Relaxed structures: P3121 Se(10-10) on Cmcm Gd3NbO7(111)

3 cells of Se(10-10) on 1 of Gd3NbO7(111), with [1-213] along [1-10]; the film is strained by +0.1% and −4.4% in the plane and +3.7% along its normal. The learned potential PET-MAD placed the film on the substrate, for up to three pairs of terminations. DFT then relaxed up to 6 Å on each side of the interface, with the rest of the substrate held and the rest of the film rigid, and the same atoms of each slab alone.

The interface (Gd24Nb8O56Se54), relaxed in r2SCAN+rVV10:
142
Lattice="6.4488 0 0 -2.1691 9.66 0 0 0 56" pbc="T T F"
O -0.547 3.801 7.15
O 2.729 4.228 7.49
O 0.701 6.841 7.568
Nb 4.372 3.713 8.085
Gd -0.27 8.419 8.429
Gd 0.955 5.072 8.542
O 0.953 0.798 8.727
O 3.994 7.755 8.668
O 4.264 2.256 9.275
Gd 5.465 0.259 9.429
O 4.947 4.942 9.412
O 1.202 9.41 9.729
Nb 4.143 6.655 10.213
Gd 2.037 1.689 10.388
O 2.272 6.145 10.449
O -0.462 7.234 10.356
O 0.993 3.709 10.532
O 3.608 8.348 11.172
O 6.117 1.331 11.317
Gd 5.353 3.485 11.31
Gd 1.245 8.065 11.486
O 4.394 5.534 11.943
O 1.875 0.033 12.104
O 3.272 2.782 12.081
Gd 2.231 4.775 12.5
Nb 4.228 9.53 12.649
O 2.344 9.453 13.105
O 0.994 6.67 13.18
O -0.255 3.843 13.311
Gd 2.962 1.347 13.791
Gd -1.034 6.038 13.962
O 4.476 8.137 13.973
O 0.541 1.093 14.105
O 3.282 5.657 14.434
O 1.878 3.269 14.779
Nb -0.029 2.806 14.973
Gd 2.111 7.636 14.973
O 4.513 2.343 15.166
O 0.939 9.616 15.511
O -0.599 4.519 15.841
O -0.255 7.135 15.972
Gd -1.194 9.234 15.983
Gd 3.428 4.265 16.155
O 0.196 1.769 16.635
O 1.878 5.819 16.841
O 3.227 8.602 16.765
Gd 4.28 0.897 17.334
Nb -0.029 5.727 17.334
O 4.513 5.635 17.828
O 3.163 2.852 17.903
O 1.914 0.025 18.033
Gd 2.962 7.189 18.514
Gd 1.135 2.22 18.685
O 0.196 4.319 18.696
O 0.541 6.935 18.827
O 5.451 1.839 19.157
O 1.878 9.111 19.502
Gd 4.28 3.818 19.696
Nb -0.029 8.648 19.696
O 4.513 8.185 19.889
O 3.108 5.798 20.234
O 1.593 0.707 20.559
Gd 5.627 0.411 20.842
O 1.885 3.337 20.756
Gd 0.971 5.479 20.774
O -1.065 4.776 21.433
O 0.157 7.668 21.427
O 4.025 1.905 21.548
Nb 2.156 1.959 22.081
Gd 4.18 6.667 22.074
O 0.225 1.731 22.532
O 2.047 6.033 22.704
O 3.198 8.721 22.662
Gd 5.149 3.344 23.167
O 2.772 3.138 23.493
Gd 1.127 8.08 23.516
O 2.31 0.56 23.625
O 4.149 5.309 24.086
Gd -0.018 0.091 24.279
O 0.329 4.436 24.265
O -1.008 7.733 24.302
Nb 2.193 4.926 24.481
O 5.259 1.976 24.904
O 1.473 6.532 25.242
Gd 3.26 1.67 25.414
O 2.181 9.209 25.405
Gd -0.719 5.98 25.531
O 2.575 3.847 25.942
Se 1.697 8.154 26.998
Se 0.797 1.881 27.362
Se 3.793 5.248 27.747
Se -1.665 9.255 28.035
Se 4.185 2.848 28.343
Se 0.792 5.97 28.453
Se 2.556 9.424 28.875
Se 2.057 2.632 29.241
Se -1.347 6.36 29.356
Se 2.017 0.047 31.402
Se 5.554 3.363 31.375
Se 2.568 6.671 31.389
Se 2.419 4.455 32.231
Se 5.319 1.182 32.261
Se -0.405 7.556 32.361
Se 3.109 1.214 33.156
Se 0.236 4.434 33.156
Se 3.812 7.654 33.156
Se 0.494 1.759 35.253
Se 4.07 4.979 35.253
Se 1.198 8.199 35.253
Se 3.85 2.795 36.128
Se 0.977 6.015 36.128
Se -1.896 9.235 36.128
Se 1.673 2.824 37.027
Se -1.2 6.044 37.027
Se 2.376 9.264 37.027
Se 1.931 0.149 39.124
Se 5.507 3.369 39.124
Se 2.634 6.589 39.124
Se 5.286 1.185 39.999
Se 2.413 4.405 39.999
Se -0.459 7.625 39.999
Se 3.109 1.214 40.898
Se 0.236 4.434 40.898
Se 3.812 7.654 40.898
Se 0.494 1.759 42.995
Se 4.07 4.979 42.995
Se 1.198 8.199 42.995
Se 3.85 2.795 43.87
Se 0.977 6.015 43.87
Se -1.896 9.235 43.87
Se 1.667 2.812 44.758
Se -1.206 6.032 44.758
Se 2.371 9.252 44.758
Se 1.807 0.047 47.007
Se 5.384 3.267 47.007
Se 2.511 6.487 47.007
Se 5.171 1.111 47.935
Se 2.298 4.331 47.935
Se -0.574 7.551 47.935
Se 2.976 1.111 48.758
Se 0.104 4.33 48.758
Se 3.68 7.551 48.758

The strained slab of P3121 Se(10-10) alone (Se54), relaxed in r2SCAN+rVV10:
54
Lattice="6.4488 0 0 -2.1691 9.66 0 0 0 34.56" pbc="T T F"
Se 0.753 1.714 6.617
Se 4.327 4.937 6.619
Se 1.456 8.154 6.618
Se 4.09 2.757 7.476
Se 1.217 5.977 7.48
Se -1.655 9.196 7.477
Se 1.894 2.777 8.379
Se -0.98 5.999 8.381
Se 2.597 9.219 8.38
Se 2.056 0.041 10.591
Se 5.632 3.261 10.591
Se 2.759 6.482 10.591
Se 5.419 1.073 11.479
Se 2.546 4.293 11.479
Se -0.326 7.513 11.479
Se 3.21 1.113 12.362
Se 0.338 4.333 12.362
Se 3.914 7.553 12.362
Se 0.596 1.659 14.459
Se 4.172 4.879 14.459
Se 1.299 8.099 14.459
Se 3.951 2.694 15.334
Se 1.078 5.914 15.334
Se -1.794 9.134 15.334
Se 1.774 2.723 16.233
Se -1.099 5.943 16.233
Se 2.477 9.163 16.233
Se 2.032 0.049 18.33
Se 5.608 3.269 18.33
Se 2.735 6.489 18.33
Se 5.387 1.084 19.205
Se 2.515 4.304 19.205
Se -0.358 7.524 19.205
Se 3.21 1.113 20.104
Se 0.338 4.333 20.104
Se 3.914 7.553 20.104
Se 0.596 1.659 22.201
Se 4.172 4.879 22.201
Se 1.299 8.099 22.201
Se 3.951 2.694 23.076
Se 1.078 5.914 23.076
Se -1.794 9.134 23.076
Se 1.768 2.712 23.964
Se -1.104 5.932 23.964
Se 2.472 9.152 23.964
Se 5.485 3.167 26.214
Se 2.612 6.387 26.214
Se -0.26 9.607 26.214
Se 5.272 1.01 27.141
Se 2.4 4.23 27.141
Se -0.473 7.45 27.141
Se 3.078 1.01 27.964
Se 0.205 4.23 27.964
Se 3.781 7.45 27.964
